Relaxed structures: Pnma Ca2Ge(001) on R-3c Al2O3(01-12)

2 cells of Ca2Ge(001) on 3 of Al2O3(01-12), with [010] along [2-1-10]; the film is strained by +0.7% and −1.5% in the plane and +0.5% along its normal. The learned potential PET-MAD placed the film on the substrate, for up to three pairs of terminations. DFT then relaxed up to 6 Å on each side of the interface, with the rest of the substrate held and the rest of the film rigid, and the same atoms of each slab alone.

The interface (60 Al, 40 Ca, 20 Ge and 90 O atoms), relaxed in r2SCAN+rVV10:
210
Lattice="4.7491 0 0 0 15.3436 0 0 0 51.84" pbc="T T F"
O 3.141 1.017 6.561
O 3.983 3.575 6.563
O 3.141 6.132 6.561
O 3.983 8.689 6.563
O 3.141 11.246 6.561
O 3.983 13.803 6.563
Al 4.614 0.123 6.97
Al 2.51 2.68 6.97
Al 4.614 5.237 6.97
Al 2.51 7.795 6.97
Al 4.614 10.352 6.97
Al 2.51 12.909 6.97
O 0.93 1.597 7.476
O 1.445 4.154 7.476
O 0.93 6.712 7.476
O 1.445 9.268 7.476
O 0.93 11.826 7.476
O 1.445 14.383 7.476
Al 2.357 0.474 8.251
Al 0.019 3.032 8.252
Al 2.357 5.589 8.251
Al 0.019 8.146 8.252
Al 2.357 10.703 8.251
Al 0.019 13.261 8.252
O 3.11 2.291 8.701
O 4.014 4.849 8.701
O 3.11 7.406 8.701
O 4.014 9.964 8.701
O 3.11 12.521 8.701
O 4.014 15.078 8.701
O 1.638 0.562 9.977
O 0.736 3.118 9.978
O 1.638 5.676 9.977
O 0.736 8.232 9.978
O 1.638 10.791 9.977
O 0.736 13.347 9.978
Al 2.376 2.348 10.363
Al 4.748 4.905 10.364
Al 2.376 7.463 10.363
Al 4.748 10.02 10.364
Al 2.376 12.577 10.363
Al 4.748 15.134 10.364
O 3.829 1.233 11.071
O 3.295 3.791 11.071
O 3.829 6.348 11.071
O 3.295 8.905 11.071
O 3.829 11.462 11.071
O 3.295 14.02 11.071
Al 2.375 0.119 11.779
Al 0 2.676 11.779
Al 2.375 5.233 11.779
Al 0 7.79 11.779
Al 2.375 10.348 11.779
Al 0 12.905 11.779
O 1.647 1.909 12.134
O 0.727 4.466 12.134
O 1.647 7.023 12.134
O 0.727 9.58 12.134
O 1.647 12.138 12.134
O 0.727 14.695 12.134
O 3.102 0.206 13.48
O 4.022 2.763 13.48
O 3.102 5.32 13.48
O 4.022 7.878 13.48
O 3.102 10.435 13.48
O 4.022 12.992 13.48
Al 2.375 1.996 13.835
Al 0 4.553 13.835
Al 2.375 7.11 13.835
Al 0 9.668 13.835
Al 2.375 12.225 13.835
Al 0 14.782 13.835
O 0.92 0.881 14.543
O 1.454 3.438 14.543
O 0.92 5.996 14.543
O 1.454 8.553 14.543
O 0.92 11.11 14.543
O 1.454 13.667 14.543
Al 0 2.323 15.251
Al 2.375 4.881 15.251
Al 0 7.438 15.251
Al 2.375 9.995 15.251
Al 0 12.552 15.251
Al 2.375 15.11 15.251
O 3.102 1.556 15.606
O 4.022 4.114 15.606
O 3.102 6.671 15.606
O 4.022 9.228 15.606
O 3.102 11.785 15.606
O 4.022 14.343 15.606
O 0.727 2.411 16.951
O 1.647 4.968 16.951
O 0.727 7.525 16.951
O 1.647 10.082 16.951
O 0.727 12.64 16.951
O 1.647 15.197 16.951
Al 2.375 1.643 17.307
Al 0 4.201 17.307
Al 2.375 6.758 17.307
Al 0 9.315 17.307
Al 2.375 11.873 17.307
Al 0 14.43 17.307
O 3.841 0.526 18.003
O 3.312 3.088 18.005
O 3.835 5.643 18.001
O 3.283 8.198 18.002
O 3.811 10.759 18.005
O 3.289 13.315 18.001
Al 0.021 1.962 18.728
Al 2.404 4.523 18.72
Al 0.008 7.09 18.699
Al 2.353 9.634 18.727
Al 4.72 12.195 18.72
Al 2.366 14.761 18.699
O 1.677 1.203 19.101
O 0.776 3.757 19.104
O 1.647 6.305 19.104
O 0.698 8.874 19.101
O 1.598 11.428 19.104
O 0.727 13.977 19.105
O 4.082 2.06 20.402
O 3.191 4.602 20.401
O 4.017 7.127 20.36
O 3.041 9.731 20.402
O 3.933 12.274 20.401
O 3.107 14.798 20.359
Al 2.475 1.315 20.826
Al 0.106 3.741 20.83
Al 2.389 6.42 20.794
Al 4.649 8.986 20.826
Al 2.269 11.413 20.829
Al 4.735 14.092 20.795
O 0.951 0.145 21.538
O 1.424 7.817 21.538
O 1.562 2.733 21.589
O 1.02 5.251 21.623
O 0.813 10.405 21.589
O 1.354 12.923 21.623
Al 4.731 6.764 22.022
Al 2.393 14.436 22.022
Al 2.614 4.175 22.087
Al 4.51 11.847 22.087
O 3.222 0.697 22.487
Al 0.072 1.591 22.503
O 3.9 8.368 22.486
Al 2.302 9.263 22.502
O 4.112 3.347 22.597
O 3.258 5.858 22.59
O 3.011 11.019 22.597
O 3.866 13.53 22.591
Ca 3.362 7.152 24.527
Ca 3.761 14.824 24.528
Ca 0.508 4.147 24.638
Ca 1.867 11.819 24.637
Ge 1.167 1.258 24.908
Ge 1.207 8.931 24.908
Ca 3.42 2.135 26.527
Ca 3.702 9.807 26.527
Ge 3.358 5.067 26.714
Ge 3.762 12.74 26.715
Ca 1.158 7.122 27.343
Ca 1.215 14.793 27.343
Ca 1.141 3.399 28.662
Ca 1.232 11.071 28.662
Ge 3.559 1.283 29.321
Ge 3.559 8.955 29.321
Ca 3.561 5.884 29.596
Ca 3.561 13.556 29.596
Ca 1.186 0.58 30.958
Ca 1.186 8.252 30.958
Ge 1.187 5.179 31.235
Ge 1.187 12.851 31.235
Ca 3.562 3.095 31.881
Ca 3.562 10.767 31.881
Ca 3.564 6.933 33.193
Ca 3.564 14.605 33.193
Ge 1.189 1.341 33.844
Ge 1.189 9.013 33.844
Ca 1.187 4.412 34.117
Ca 1.187 12.084 34.117
Ca 3.563 2.045 35.483
Ca 3.563 9.717 35.483
Ge 3.561 5.118 35.754
Ge 3.561 12.79 35.754
Ca 1.187 7.201 36.409
Ca 1.187 14.873 36.409
Ca 1.185 3.364 37.718
Ca 1.185 11.036 37.718
Ge 3.559 1.283 38.368
Ge 3.559 8.955 38.368
Ca 3.561 5.884 38.642
Ca 3.561 13.556 38.642
Ca 1.186 0.58 40.005
Ca 1.186 8.252 40.005
Ge 1.187 5.179 40.281
Ge 1.187 12.851 40.281
Ca 3.565 3.12 40.937
Ca 3.565 10.792 40.937
Ca 3.563 6.943 42.23
Ca 3.563 14.614 42.23
Ge 1.184 1.296 42.973
Ge 1.184 8.968 42.973
Ca 1.187 4.312 43.118
Ca 1.187 11.984 43.118
Ca 3.558 2.22 44.627
Ge 3.559 5.179 44.626
Ca 3.558 9.892 44.627
Ge 3.559 12.851 44.626
Ca 1.186 6.778 45.286
Ca 1.186 14.45 45.286

The strained slab of Pnma Ca2Ge(001) alone (40 Ca and 20 Ge atoms), relaxed in r2SCAN+rVV10:
60
Lattice="4.7491 0 0 0 15.3436 0 0 0 34.56" pbc="T T F"
Ca 3.557 7.388 6.806
Ca 3.557 15.058 6.808
Ge 1.182 1.312 7.449
Ca 1.182 4.293 7.444
Ge 1.183 8.985 7.448
Ca 1.182 11.966 7.445
Ca 3.557 2.191 8.963
Ca 3.557 9.861 8.964
Ge 3.557 5.207 9.095
Ge 3.556 12.878 9.097
Ca 1.183 7.223 9.834
Ca 1.183 14.896 9.837
Ca 1.183 3.378 11.167
Ca 1.183 11.05 11.167
Ge 3.555 1.314 11.8
Ge 3.555 8.986 11.8
Ca 3.557 5.915 12.075
Ca 3.557 13.587 12.075
Ca 1.182 0.61 13.437
Ca 1.182 8.282 13.437
Ge 1.183 5.21 13.713
Ge 1.183 12.882 13.713
Ca 3.558 3.126 14.36
Ca 3.558 10.797 14.36
Ca 3.559 6.964 15.672
Ca 3.559 14.636 15.672
Ge 1.185 1.372 16.323
Ge 1.185 9.044 16.323
Ca 1.183 4.443 16.596
Ca 1.183 12.114 16.596
Ca 3.558 2.076 17.962
Ca 3.558 9.748 17.962
Ge 3.557 5.149 18.233
Ge 3.557 12.82 18.233
Ca 1.183 7.232 18.887
Ca 1.183 14.904 18.887
Ca 1.181 3.395 20.197
Ca 1.181 11.067 20.197
Ge 3.555 1.314 20.846
Ge 3.555 8.986 20.846
Ca 3.557 5.915 21.121
Ca 3.557 13.587 21.121
Ca 1.182 0.61 22.483
Ca 1.182 8.282 22.483
Ge 1.183 5.21 22.76
Ge 1.183 12.882 22.76
Ca 3.56 3.151 23.415
Ca 3.56 10.823 23.415
Ca 3.559 6.973 24.709
Ca 3.559 14.645 24.709
Ge 1.18 1.327 25.452
Ge 1.18 8.998 25.452
Ca 1.183 4.343 25.596
Ca 1.183 12.014 25.596
Ca 3.554 2.251 27.106
Ge 3.554 5.21 27.105
Ca 3.554 9.923 27.106
Ge 3.554 12.882 27.105
Ca 1.182 6.808 27.765
Ca 1.182 14.48 27.765
